Relaxed structures from a DFT study of a Se vacancy near the interface of amorphous HfO2 on monolayer WSe2

They can include metastable forms and reference structures, such as a clean host or a free molecule. Learned potentials proposed many of the starting structures, and made any amorphous part.

A periodic cell (H8Hf50O104Se31W16), relaxed in HSE06+D3(BJ):
209
Lattice="13.1978 0 0 0 11.4296 0 0 0 20.1295" pbc="T T T"
Se 5.249 0.665 1.43
Se 8.583 0.619 1.529
Se 6.889 3.495 1.506
Se 6.954 9.267 1.549
Se 1.962 0.611 1.599
Se 11.888 0.636 1.611
Se 0.328 3.494 1.591
Se 3.616 3.469 1.576
Se 10.266 3.492 1.557
Se 1.968 6.367 1.616
Se 5.226 6.362 1.56
Se 8.58 6.387 1.551
Se 11.895 6.359 1.59
Se 0.325 9.215 1.615
Se 10.251 9.229 1.597
Se 3.567 9.277 1.588
W 5.277 2.449 3.142
W 6.83 11.207 3.131
W 1.988 2.521 3.237
W 8.56 2.54 3.152
W 11.875 2.542 3.25
W 3.619 5.38 3.229
W 6.911 5.406 3.168
W 10.223 5.402 3.205
W 5.263 8.319 3.166
W 8.575 8.292 3.214
W 10.211 11.127 3.244
W 3.72 11.192 3.182
W 0.322 5.398 3.251
W 1.98 8.281 3.267
W 11.876 8.255 3.257
W 0.33 11.108 3.281
Se 8.466 0.675 4.832
Se 6.907 3.444 4.781
Se 5.28 6.394 4.8
Se 8.546 6.354 4.832
Se 6.873 9.319 4.815
Se 2.069 0.634 4.888
Se 11.857 0.649 4.917
Se 3.678 3.408 4.854
Se 0.334 3.49 4.896
Se 10.179 3.495 4.851
Se 1.981 6.345 4.891
Se 11.853 6.337 4.899
Se 0.326 9.202 4.929
Se 10.207 9.221 4.899
Se 3.69 9.303 4.862
H 5.828 6.714 7.046
H 2.867 5.753 7.143
O 5.491 3.452 7.284
H 8.52 7.06 7.324
H 0.415 0.358 7.526
O 3.565 6.117 7.697
O 0.186 10.859 7.685
O 0.984 2.09 7.763
O 10.998 2.541 7.811
O 6.155 6.357 7.88
O 8.443 7.738 8.003
Hf 5.993 1.778 8.166
O 2.862 9.394 8.194
O 4.068 0.979 8.27
O 7.994 1.383 8.475
O 13.123 5.045 8.492
O 1.078 7.682 8.548
Hf 12.725 3.166 8.605
Hf 5.022 4.753 8.721
O 11.973 8.642 8.916
O 10.719 6.393 9.048
O 6.065 11.171 8.96
Hf 2.432 1.904 9.079
O 3.212 3.809 9.132
Hf 3.022 7.54 9.122
Hf 0.689 9.66 9.098
Hf 9.962 2.048 9.341
Hf 10.05 8.253 9.327
O 5.041 8.545 9.345
Hf 4.109 10.497 9.285
Hf 6.865 7.508 9.484
O 8.8 3.761 9.627
Hf 12.78 6.694 9.566
O 5.839 2.951 9.741
O 9.9 11.254 9.704
O 2.144 11.408 9.803
O 8.16 9.213 9.864
Hf 7.844 11.241 9.892
O 11.824 1.351 10.203
O 0.885 2.939 10.217
O 6.509 5.532 10.171
O 4.094 6.05 10.218
O 11.325 3.641 10.323
Hf 9.96 5.193 10.616
O 1.66 6.24 10.607
O 2.283 9.038 10.62
O 8.843 7.045 10.74
O 13.088 10.579 10.906
Hf 2.404 4.364 10.997
O 8.397 1.455 11.103
O 3.22 2.13 11.111
Hf 7.35 3.323 11.052
O 13.153 8.021 11.203
O 10.53 9.005 11.23
Hf 11.205 11.139 11.296
O 11.61 6.071 11.406
O 4.315 10.772 11.35
O 6.426 7.861 11.583
O 7.098 10.508 11.696
Hf 12.678 2.649 11.782
Hf 1.722 10.974 11.837
Hf 5.262 6.082 11.896
O 8.889 4.346 12.136
Hf 1.75 7.734 12.136
Hf 8.492 8.772 12.083
O 6.309 1.916 12.32
Hf 4.401 1.296 12.431
O 0.916 4.212 12.382
O 3.807 4.683 12.382
O 6.384 4.466 12.515
O 3.857 7.809 12.462
O 0.77 1.224 12.643
O 11.262 1.276 12.649
Hf 5.316 9.381 12.598
Hf 11.738 7.652 12.67
O 9.388 10.658 12.901
Hf 7.66 0.525 13.148
O 1.402 9.474 13.168
O 2.961 0.173 13.348
O 11.797 3.706 13.31
O 9.78 8.072 13.537
O 0.467 7.048 13.576
O 5.614 11.297 13.617
O 7.191 8.95 13.71
O 11.981 9.48 13.735
O 8.597 2.254 13.802
O 3.688 2.479 13.987
Hf 7.87 4.226 13.95
Hf 0.036 5.024 14.111
O 8.01 6.223 14.131
O 5.269 6.31 14.064
Hf 10.571 2.389 14.224
O 11.452 6.193 14.158
Hf 4.287 4.361 14.424
Hf 1.869 1.525 14.458
O 2.721 5.613 14.58
O 4.856 9.004 14.617
O 0.661 3.093 14.827
Hf 10.3 9.975 14.784
O 7.67 0.017 15.142
O 6.244 3.861 15.071
Hf 6.658 7.554 15.084
Hf 0.386 9.35 15.122
O 10.451 0.582 15.152
O 9.621 4.257 15.157
Hf 9.773 6.485 15.184
Hf 3.544 7.307 15.242
O 1.206 11.249 15.444
Hf 5.619 10.763 15.567
O 2.199 8.674 15.774
O 10.207 8.313 15.998
O 11.479 2.599 16.107
O 13.152 5.144 16.122
O 11.956 10.192 16.156
O 5.219 7.125 16.413
O 2.271 2.083 16.474
O 4.22 3.988 16.53
O 7.958 6.9 16.46
O 6.657 9.394 16.615
O 6.05 1.151 16.694
O 13.129 7.877 16.666
O 4.006 11.103 16.808
O 8.106 2.869 16.901
Hf 0.22 3.21 16.897
Hf 8.24 0.788 17.012
O 9.562 10.643 17.028
Hf 11.395 0.569 17.07
Hf 6.171 3.384 17.067
O 10.163 5.831 17.128
O 2.979 6.578 17.052
Hf 10.089 3.725 17.273
Hf 1.92 0.145 17.401
O 0.061 1.176 17.586
Hf 12.416 6.168 17.828
Hf 1.724 7.995 17.814
O 9.946 1.658 17.949
Hf 10.63 8.982 17.867
O 6.454 5.135 18.029
Hf 3.185 3.118 18.078
O 11.899 4.132 18.138
Hf 4.725 6.449 18.214
Hf 8.138 6.413 18.323
O 1.385 9.935 18.279
Hf 5.038 0.513 18.448
O 1.395 3.755 18.37
O 7.278 0.031 18.597
Hf 6.983 9.409 18.581
O 5.192 2.59 18.662
O 8.812 8.398 18.665
O 3.083 1.134 18.787
O 11.356 7.501 18.845
O 11.574 10.625 18.758
O 8.984 4.57 18.948
O 0.81 6.614 18.859
O 6.435 7.465 18.928
O 3.618 8.037 18.957
H 12.491 10.489 19.029
O 3.595 4.967 19.139
H 2.68 5.288 19.233
H 4.107 8.875 19.164
O 5.188 10.076 19.155
H 8.453 3.986 19.497

A periodic cell (H8Hf50O104Se31W16, charge -1, net moment 1 μB), relaxed in HSE06+D3(BJ):
209
Lattice="13.1978 0 0 0 11.4296 0 0 0 20.1295" pbc="T T T"
Se 5.253 0.641 1.417
Se 8.633 0.645 1.482
Se 6.88 3.481 1.514
Se 10.269 3.503 1.545
Se 8.572 6.379 1.535
Se 6.947 9.252 1.528
Se 1.928 0.629 1.569
Se 11.894 0.645 1.602
Se 0.32 3.508 1.58
Se 3.615 3.459 1.582
Se 1.97 6.362 1.616
Se 5.22 6.358 1.561
Se 11.895 6.362 1.584
Se 0.325 9.215 1.605
Se 10.254 9.23 1.58
Se 3.564 9.272 1.589
W 8.578 2.538 3.14
W 6.917 11.237 3.079
W 5.251 2.404 3.153
W 1.963 2.525 3.228
W 11.873 2.553 3.238
W 0.318 5.401 3.248
W 3.619 5.373 3.228
W 6.908 5.402 3.161
W 10.22 5.408 3.195
W 5.255 8.317 3.161
W 8.577 8.288 3.189
W 11.874 8.26 3.244
W 10.214 11.136 3.223
W 3.657 11.238 3.155
W 1.974 8.28 3.257
W 0.329 11.115 3.268
Se 8.491 0.684 4.83
Se 6.902 3.425 4.766
Se 10.179 3.504 4.841
Se 5.282 6.394 4.796
Se 8.542 6.36 4.821
Se 3.677 9.332 4.839
Se 6.886 9.346 4.775
Se 2.047 0.651 4.894
Se 11.855 0.652 4.899
Se 3.662 3.392 4.854
Se 0.322 3.497 4.894
Se 1.981 6.346 4.887
Se 11.847 6.346 4.889
Se 0.323 9.207 4.916
Se 10.2 9.225 4.877
H 2.95 5.838 7.032
H 5.877 6.687 7.029
O 5.489 3.458 7.293
H 8.516 7.098 7.302
H 0.418 0.354 7.508
O 3.572 6.124 7.711
O 0.183 10.865 7.701
O 0.991 2.089 7.77
O 10.996 2.549 7.814
O 6.176 6.351 7.884
O 8.446 7.751 8.008
Hf 6 1.779 8.154
O 2.86 9.396 8.207
O 4.077 0.98 8.28
O 7.998 1.386 8.485
O 13.122 5.041 8.513
Hf 12.729 3.159 8.601
O 1.078 7.681 8.555
Hf 5.026 4.755 8.721
O 11.974 8.644 8.924
O 6.071 11.172 8.965
Hf 2.439 1.904 9.082
O 3.221 3.806 9.145
O 10.721 6.394 9.057
Hf 3.022 7.539 9.12
Hf 0.696 9.662 9.099
Hf 9.964 2.051 9.34
Hf 10.052 8.254 9.329
O 5.047 8.548 9.347
Hf 4.115 10.498 9.29
Hf 6.868 7.51 9.483
O 8.801 3.762 9.634
Hf 12.782 6.694 9.572
O 5.849 2.947 9.74
O 9.901 11.259 9.705
O 2.151 11.408 9.81
O 8.164 9.216 9.876
Hf 7.844 11.245 9.9
O 11.839 1.349 10.184
O 0.891 2.939 10.219
O 6.509 5.535 10.179
O 4.096 6.059 10.222
O 11.322 3.636 10.331
Hf 9.962 5.192 10.622
O 1.661 6.239 10.614
O 2.284 9.038 10.63
O 8.846 7.046 10.745
O 13.091 10.577 10.908
Hf 2.407 4.364 10.998
O 8.396 1.454 11.112
O 3.225 2.125 11.118
Hf 7.35 3.319 11.056
O 13.154 8.019 11.21
O 10.533 9.009 11.235
Hf 11.211 11.143 11.286
O 11.611 6.067 11.414
O 4.322 10.769 11.357
O 6.429 7.862 11.59
O 7.097 10.509 11.706
Hf 12.683 2.649 11.776
Hf 1.724 10.968 11.842
Hf 5.266 6.083 11.9
O 8.89 4.345 12.143
Hf 1.755 7.732 12.141
Hf 8.495 8.774 12.089
O 6.309 1.915 12.332
Hf 4.402 1.29 12.438
O 0.92 4.205 12.384
O 3.813 4.681 12.381
O 6.387 4.465 12.518
O 3.86 7.81 12.476
O 0.767 1.218 12.643
O 11.254 1.286 12.623
Hf 5.322 9.381 12.612
Hf 11.742 7.649 12.677
O 9.384 10.654 12.912
Hf 7.659 0.523 13.162
O 1.403 9.469 13.172
O 11.798 3.706 13.305
O 2.961 0.169 13.352
O 9.784 8.068 13.541
O 0.47 7.037 13.573
O 5.613 11.293 13.633
O 7.198 8.947 13.72
O 8.603 2.25 13.809
O 11.988 9.467 13.751
O 3.687 2.477 13.99
Hf 7.871 4.225 13.957
Hf 0.037 5.019 14.11
O 8.011 6.221 14.14
O 5.277 6.308 14.068
Hf 10.577 2.387 14.218
O 11.453 6.19 14.164
Hf 4.29 4.357 14.425
Hf 1.866 1.521 14.462
O 2.723 5.609 14.573
O 4.866 9.001 14.629
O 0.653 3.083 14.823
Hf 10.303 9.967 14.792
O 10.521 0.568 15.112
O 6.243 3.853 15.072
Hf 6.663 7.555 15.102
Hf 0.39 9.34 15.136
O 7.666 0.033 15.155
O 9.62 4.255 15.16
Hf 9.774 6.482 15.194
Hf 3.55 7.303 15.24
O 1.202 11.249 15.444
Hf 5.617 10.76 15.591
O 2.216 8.677 15.767
O 10.199 8.308 16.01
O 11.473 2.6 16.104
O 13.156 5.133 16.118
O 11.961 10.167 16.183
O 5.219 7.118 16.417
O 2.266 2.083 16.472
O 4.216 3.985 16.528
O 7.959 6.884 16.474
O 13.157 7.846 16.635
O 6.657 9.395 16.638
O 6.045 1.146 16.719
O 4 11.108 16.814
O 8.099 2.865 16.902
Hf 0.216 3.202 16.898
Hf 8.226 0.784 17.038
O 2.978 6.565 17.042
O 9.561 10.653 16.979
Hf 11.396 0.566 17.055
Hf 6.165 3.38 17.073
O 10.178 5.825 17.127
Hf 10.085 3.724 17.274
Hf 1.922 0.139 17.402
O 0.056 1.17 17.584
Hf 12.416 6.165 17.816
Hf 1.728 7.983 17.809
O 9.942 1.651 17.935
Hf 10.599 8.992 17.882
O 6.445 5.13 18.03
Hf 3.178 3.119 18.084
O 11.897 4.126 18.133
Hf 4.715 6.438 18.218
Hf 8.12 6.408 18.346
O 1.386 9.922 18.256
O 1.385 3.751 18.368
Hf 5.029 0.52 18.482
O 7.274 0.022 18.62
Hf 6.956 9.404 18.628
O 5.181 2.599 18.664
O 8.796 8.397 18.667
O 3.073 1.138 18.787
O 0.808 6.604 18.848
O 11.377 7.523 18.821
O 11.509 10.653 18.766
O 8.979 4.568 18.941
O 6.421 7.453 18.929
O 3.609 8.026 18.943
O 3.583 4.963 19.137
O 5.156 10.069 19.145
H 12.396 10.537 19.125
H 4.084 8.864 19.178
H 2.673 5.286 19.261
H 8.482 3.995 19.535

A periodic cell (H8Hf50O104Se31W16, charge -2), relaxed in HSE06+D3(BJ):
209
Lattice="13.1978 0 0 0 11.4296 0 0 0 20.1295" pbc="T T T"
Se 5.276 0.618 1.383
Se 8.692 0.631 1.44
Se 6.877 3.432 1.53
Se 10.285 3.496 1.522
Se 8.582 6.355 1.513
Se 6.975 9.239 1.507
Se 1.932 0.627 1.564
Se 11.92 0.635 1.598
Se 0.323 3.511 1.565
Se 3.608 3.458 1.567
Se 5.235 6.341 1.555
Se 1.987 6.36 1.615
Se 11.913 6.353 1.578
Se 0.349 9.211 1.603
Se 10.283 9.211 1.566
Se 3.582 9.294 1.606
W 6.974 11.238 3.019
W 8.632 2.488 3.119
W 6.925 5.38 3.144
W 5.286 8.309 3.145
W 5.136 2.337 3.163
W 1.95 2.532 3.219
W 11.882 2.555 3.225
W 0.332 5.393 3.243
W 3.629 5.359 3.223
W 10.23 5.396 3.181
W 8.6 8.266 3.164
W 11.897 8.251 3.237
W 10.234 11.118 3.205
W 3.664 11.31 3.161
W 1.991 8.276 3.253
W 0.349 11.109 3.267
Se 6.89 3.358 4.714
Se 6.916 9.358 4.736
Se 8.507 0.654 4.819
Se 10.187 3.493 4.828
Se 8.551 6.343 4.808
Se 5.308 6.382 4.78
Se 3.706 9.352 4.814
Se 11.865 0.648 4.885
Se 2.05 0.669 4.907
Se 3.631 3.387 4.876
Se 0.318 3.494 4.89
Se 1.999 6.341 4.883
Se 11.856 6.336 4.878
Se 0.343 9.199 4.912
Se 10.214 9.208 4.859
H 3.006 5.898 6.968
H 5.912 6.665 7.006
O 5.482 3.47 7.294
H 8.513 7.13 7.278
H 0.415 0.353 7.483
O 3.568 6.129 7.72
O 0.179 10.873 7.711
O 0.995 2.093 7.774
O 10.994 2.558 7.815
O 6.182 6.352 7.882
O 8.446 7.758 8.007
Hf 6.006 1.786 8.129
O 2.855 9.403 8.216
O 4.082 0.986 8.283
O 8.001 1.392 8.487
O 13.121 5.043 8.528
Hf 12.73 3.16 8.595
O 1.075 7.685 8.559
Hf 5.024 4.761 8.716
O 11.972 8.65 8.928
O 6.074 11.177 8.959
Hf 2.442 1.908 9.08
O 10.72 6.398 9.061
Hf 3.02 7.542 9.117
Hf 0.697 9.667 9.096
O 3.223 3.809 9.153
Hf 9.962 2.056 9.334
Hf 10.051 8.258 9.326
O 5.047 8.554 9.346
Hf 4.12 10.504 9.289
Hf 6.867 7.514 9.476
O 8.798 3.766 9.635
Hf 12.78 6.699 9.576
O 5.857 2.944 9.729
O 9.897 11.264 9.703
O 2.154 11.413 9.814
O 8.162 9.22 9.879
Hf 7.84 11.25 9.899
O 11.843 1.35 10.172
O 0.892 2.942 10.218
O 6.504 5.54 10.179
O 4.092 6.068 10.223
O 11.317 3.636 10.333
Hf 9.959 5.194 10.623
O 1.657 6.241 10.619
O 2.278 9.042 10.637
O 8.844 7.048 10.743
O 13.088 10.578 10.907
Hf 2.405 4.368 10.998
O 8.389 1.456 11.113
O 3.225 2.127 11.121
Hf 7.346 3.318 11.053
O 13.149 8.02 11.216
O 10.529 9.014 11.235
Hf 11.209 11.148 11.277
O 11.607 6.066 11.418
O 4.327 10.77 11.357
O 6.426 7.866 11.589
O 7.093 10.512 11.708
Hf 12.682 2.651 11.769
Hf 1.719 10.964 11.842
Hf 5.265 6.087 11.9
O 8.888 4.347 12.144
Hf 1.753 7.733 12.144
Hf 8.493 8.776 12.089
O 6.304 1.917 12.336
Hf 4.399 1.287 12.439
O 0.918 4.203 12.383
O 3.813 4.683 12.379
O 6.385 4.467 12.515
O 3.858 7.813 12.481
O 0.761 1.216 12.64
O 11.244 1.294 12.605
Hf 5.324 9.382 12.619
Hf 11.739 7.649 12.682
O 9.377 10.654 12.917
Hf 7.654 0.523 13.167
O 1.396 9.468 13.173
O 2.956 0.167 13.35
O 11.793 3.707 13.299
O 9.781 8.067 13.539
O 0.466 7.029 13.57
O 5.608 11.291 13.642
O 7.197 8.945 13.721
O 8.604 2.249 13.809
O 11.988 9.458 13.764
O 3.682 2.476 13.988
Hf 7.869 4.225 13.957
Hf 0.032 5.017 14.108
O 8.008 6.221 14.146
O 5.278 6.309 14.07
Hf 10.578 2.387 14.213
O 11.449 6.189 14.167
Hf 4.288 4.356 14.425
Hf 1.86 1.519 14.462
O 2.722 5.608 14.568
O 4.867 9 14.634
O 0.643 3.076 14.816
Hf 10.296 9.964 14.797
O 10.567 0.559 15.084
O 6.24 3.848 15.069
Hf 6.665 7.56 15.117
Hf 0.388 9.335 15.148
O 7.66 0.045 15.157
O 9.615 4.254 15.158
Hf 9.77 6.48 15.202
Hf 3.553 7.3 15.239
O 1.194 11.249 15.442
Hf 5.613 10.759 15.607
O 2.22 8.674 15.758
O 10.19 8.305 16.014
O 11.465 2.601 16.099
O 13.154 5.126 16.113
O 11.96 10.151 16.205
O 5.218 7.116 16.421
O 2.257 2.084 16.468
O 4.21 3.978 16.522
O 7.957 6.87 16.482
O 13.168 7.828 16.618
O 6.66 9.394 16.643
O 6.041 1.139 16.735
O 3.991 11.111 16.813
O 8.09 2.861 16.892
Hf 0.21 3.196 16.895
O 9.556 10.657 16.935
Hf 11.395 0.566 17.044
Hf 8.215 0.781 17.049
O 2.979 6.559 17.036
Hf 6.158 3.378 17.075
O 10.184 5.82 17.126
Hf 10.077 3.72 17.276
Hf 1.922 0.136 17.401
O 0.048 1.167 17.581
Hf 12.414 6.159 17.811
Hf 1.727 7.971 17.806
O 9.934 1.648 17.92
Hf 10.585 8.998 17.89
O 6.436 5.127 18.026
Hf 3.171 3.12 18.087
O 11.893 4.119 18.126
Hf 4.71 6.436 18.227
O 1.393 9.912 18.231
O 1.376 3.752 18.36
Hf 8.11 6.402 18.363
Hf 5.022 0.523 18.508
O 7.274 0.015 18.63
O 5.17 2.605 18.659
O 8.79 8.393 18.659
Hf 6.946 9.402 18.657
O 3.064 1.14 18.784
O 0.805 6.593 18.84
O 11.388 7.535 18.803
O 11.436 10.682 18.771
O 8.967 4.557 18.932
O 6.415 7.447 18.927
O 3.597 8.016 18.944
O 3.576 4.96 19.128
O 5.139 10.058 19.12
H 4.061 8.853 19.198
H 2.672 5.286 19.285
H 12.256 10.623 19.27
H 8.499 4.002 19.568

A periodic cell (H8Hf50O104Se31W16, charge -3, net moment 1 μB), relaxed in HSE06+D3(BJ):
209
Lattice="13.1978 0 0 0 11.4296 0 0 0 20.1295" pbc="T T T"
Se 5.24 0.675 1.415
Se 6.939 3.529 1.431
Se 6.974 9.205 1.444
Se 3.556 3.432 1.545
Se 10.271 3.482 1.532
Se 8.578 6.38 1.524
Se 1.939 0.589 1.61
Se 8.513 0.606 1.566
Se 11.864 0.614 1.624
Se 0.317 3.475 1.598
Se 1.947 6.344 1.62
Se 11.892 6.346 1.585
Se 5.194 6.353 1.558
Se 0.315 9.197 1.617
Se 3.549 9.223 1.582
Se 10.239 9.223 1.601
W 5.333 2.541 3.06
W 8.546 2.604 3.128
W 6.914 5.383 3.129
W 5.324 8.343 3.139
W 6.707 10.984 3.108
W 1.961 2.497 3.243
W 11.855 2.534 3.243
W 3.58 5.313 3.205
W 10.222 5.386 3.187
W 8.534 8.283 3.192
W 3.73 11.124 3.174
W 10.178 11.114 3.238
W 0.303 5.377 3.256
W 1.961 8.248 3.265
W 11.866 8.236 3.255
W 0.304 11.081 3.28
Se 8.349 0.649 4.748
Se 5.265 6.38 4.742
Se 3.695 3.359 4.823
Se 6.907 3.46 4.775
Se 10.167 3.49 4.84
Se 8.531 6.342 4.803
Se 2.071 0.584 4.872
Se 11.821 0.635 4.907
Se 0.31 3.469 4.899
Se 1.981 6.313 4.884
Se 11.831 6.323 4.895
Se 0.315 9.181 4.925
Se 6.869 9.239 4.904
Se 10.175 9.21 4.881
Se 3.697 9.252 4.865
H 3.053 5.939 6.926
H 5.937 6.655 6.979
O 5.491 3.465 7.297
H 8.515 7.145 7.26
H 0.431 0.341 7.458
O 3.565 6.125 7.727
O 0.183 10.875 7.723
O 1.011 2.089 7.771
O 10.998 2.571 7.809
O 6.186 6.356 7.868
O 8.459 7.748 8.012
Hf 6.018 1.779 8.116
O 2.855 9.403 8.225
O 4.095 0.982 8.288
O 8.011 1.396 8.49
O 13.133 5.039 8.544
Hf 12.744 3.153 8.581
O 1.081 7.684 8.563
Hf 5.034 4.763 8.703
O 11.98 8.651 8.934
O 6.084 11.174 8.962
Hf 2.455 1.907 9.077
O 10.733 6.396 9.065
Hf 3.025 7.537 9.116
Hf 0.71 9.668 9.098
O 3.237 3.805 9.153
Hf 9.971 2.064 9.326
Hf 10.06 8.254 9.325
O 5.052 8.552 9.346
Hf 4.126 10.503 9.292
Hf 6.872 7.515 9.464
O 8.807 3.772 9.635
Hf 12.791 6.699 9.582
O 5.872 2.941 9.723
O 9.906 11.276 9.694
O 2.164 11.415 9.819
O 8.174 9.222 9.878
Hf 7.849 11.253 9.897
O 11.869 1.354 10.141
O 0.907 2.945 10.21
O 6.51 5.549 10.169
O 4.095 6.06 10.225
O 11.325 3.635 10.332
Hf 9.972 5.195 10.628
O 1.667 6.245 10.622
O 2.286 9.047 10.642
O 8.86 7.051 10.749
O 13.098 10.581 10.908
Hf 7.353 3.318 11.049
Hf 2.423 4.372 10.994
O 8.39 1.458 11.114
O 3.235 2.128 11.123
O 13.158 8.025 11.219
O 10.539 9.029 11.236
Hf 11.222 11.16 11.256
O 11.619 6.07 11.422
O 4.335 10.77 11.359
O 6.437 7.868 11.584
O 7.101 10.515 11.707
Hf 12.698 2.656 11.756
Hf 1.726 10.964 11.848
Hf 5.277 6.09 11.899
O 8.902 4.343 12.145
Hf 1.765 7.739 12.149
Hf 8.503 8.78 12.088
O 6.308 1.926 12.343
Hf 4.406 1.287 12.442
O 0.932 4.201 12.377
O 3.829 4.679 12.379
O 6.404 4.476 12.507
O 3.871 7.813 12.478
O 0.764 1.217 12.642
O 11.239 1.312 12.565
Hf 5.335 9.382 12.624
Hf 11.754 7.655 12.689
O 9.378 10.656 12.93
Hf 7.656 0.527 13.167
O 1.401 9.469 13.178
O 11.807 3.709 13.288
O 2.96 0.17 13.354
O 9.792 8.072 13.538
O 0.479 7.014 13.556
O 5.609 11.29 13.642
O 7.208 8.945 13.717
O 8.622 2.247 13.812
O 12.008 9.441 13.804
O 3.691 2.475 13.992
Hf 7.882 4.227 13.959
Hf 0.042 5.018 14.104
O 8.017 6.224 14.146
O 5.29 6.31 14.069
Hf 10.597 2.387 14.2
O 11.459 6.19 14.165
Hf 4.3 4.353 14.428
Hf 1.868 1.523 14.473
O 2.734 5.603 14.566
O 4.877 9.001 14.635
O 0.651 3.078 14.812
Hf 10.296 9.966 14.805
O 10.675 0.55 15.037
O 6.25 3.847 15.065
Hf 6.677 7.569 15.125
O 7.648 0.076 15.151
O 9.627 4.259 15.15
Hf 9.781 6.488 15.202
Hf 3.57 7.292 15.241
Hf 0.397 9.342 15.18
O 1.195 11.259 15.453
Hf 5.609 10.769 15.618
O 2.234 8.66 15.741
O 10.207 8.305 16.019
O 11.471 2.614 16.089
O 13.163 5.132 16.105
O 11.968 10.136 16.27
O 5.234 7.113 16.424
O 2.269 2.095 16.47
O 4.222 3.978 16.525
O 7.973 6.873 16.483
O 13.187 7.817 16.609
O 6.667 9.403 16.634
O 6.043 1.146 16.75
O 9.549 10.668 16.841
O 3.992 11.124 16.82
O 8.097 2.87 16.884
Hf 0.223 3.209 16.896
Hf 11.412 0.581 17.027
Hf 8.216 0.788 17.048
O 2.999 6.549 17.034
Hf 6.166 3.384 17.081
O 10.203 5.822 17.116
Hf 10.084 3.727 17.265
Hf 1.925 0.151 17.419
O 0.054 1.19 17.579
Hf 12.418 6.165 17.807
Hf 1.746 7.958 17.803
O 9.939 1.653 17.897
Hf 10.608 9.029 17.895
O 6.456 5.133 18.025
Hf 3.182 3.132 18.104
O 11.902 4.122 18.119
Hf 4.733 6.44 18.239
O 1.43 9.898 18.188
O 1.387 3.77 18.356
Hf 8.13 6.416 18.371
Hf 5.029 0.533 18.54
O 7.292 0.018 18.628
O 8.806 8.411 18.633
O 5.185 2.617 18.668
Hf 6.962 9.413 18.666
O 3.072 1.154 18.791
O 0.808 6.595 18.836
O 11.392 7.547 18.786
O 11.353 10.745 18.763
O 8.99 4.57 18.924
O 6.435 7.456 18.917
O 3.615 8.025 18.923
O 3.602 4.966 19.13
O 5.149 10.062 19.115
H 4.071 8.863 19.187
H 2.711 5.291 19.346
H 8.536 4.022 19.577
H 11.635 11.019 19.644
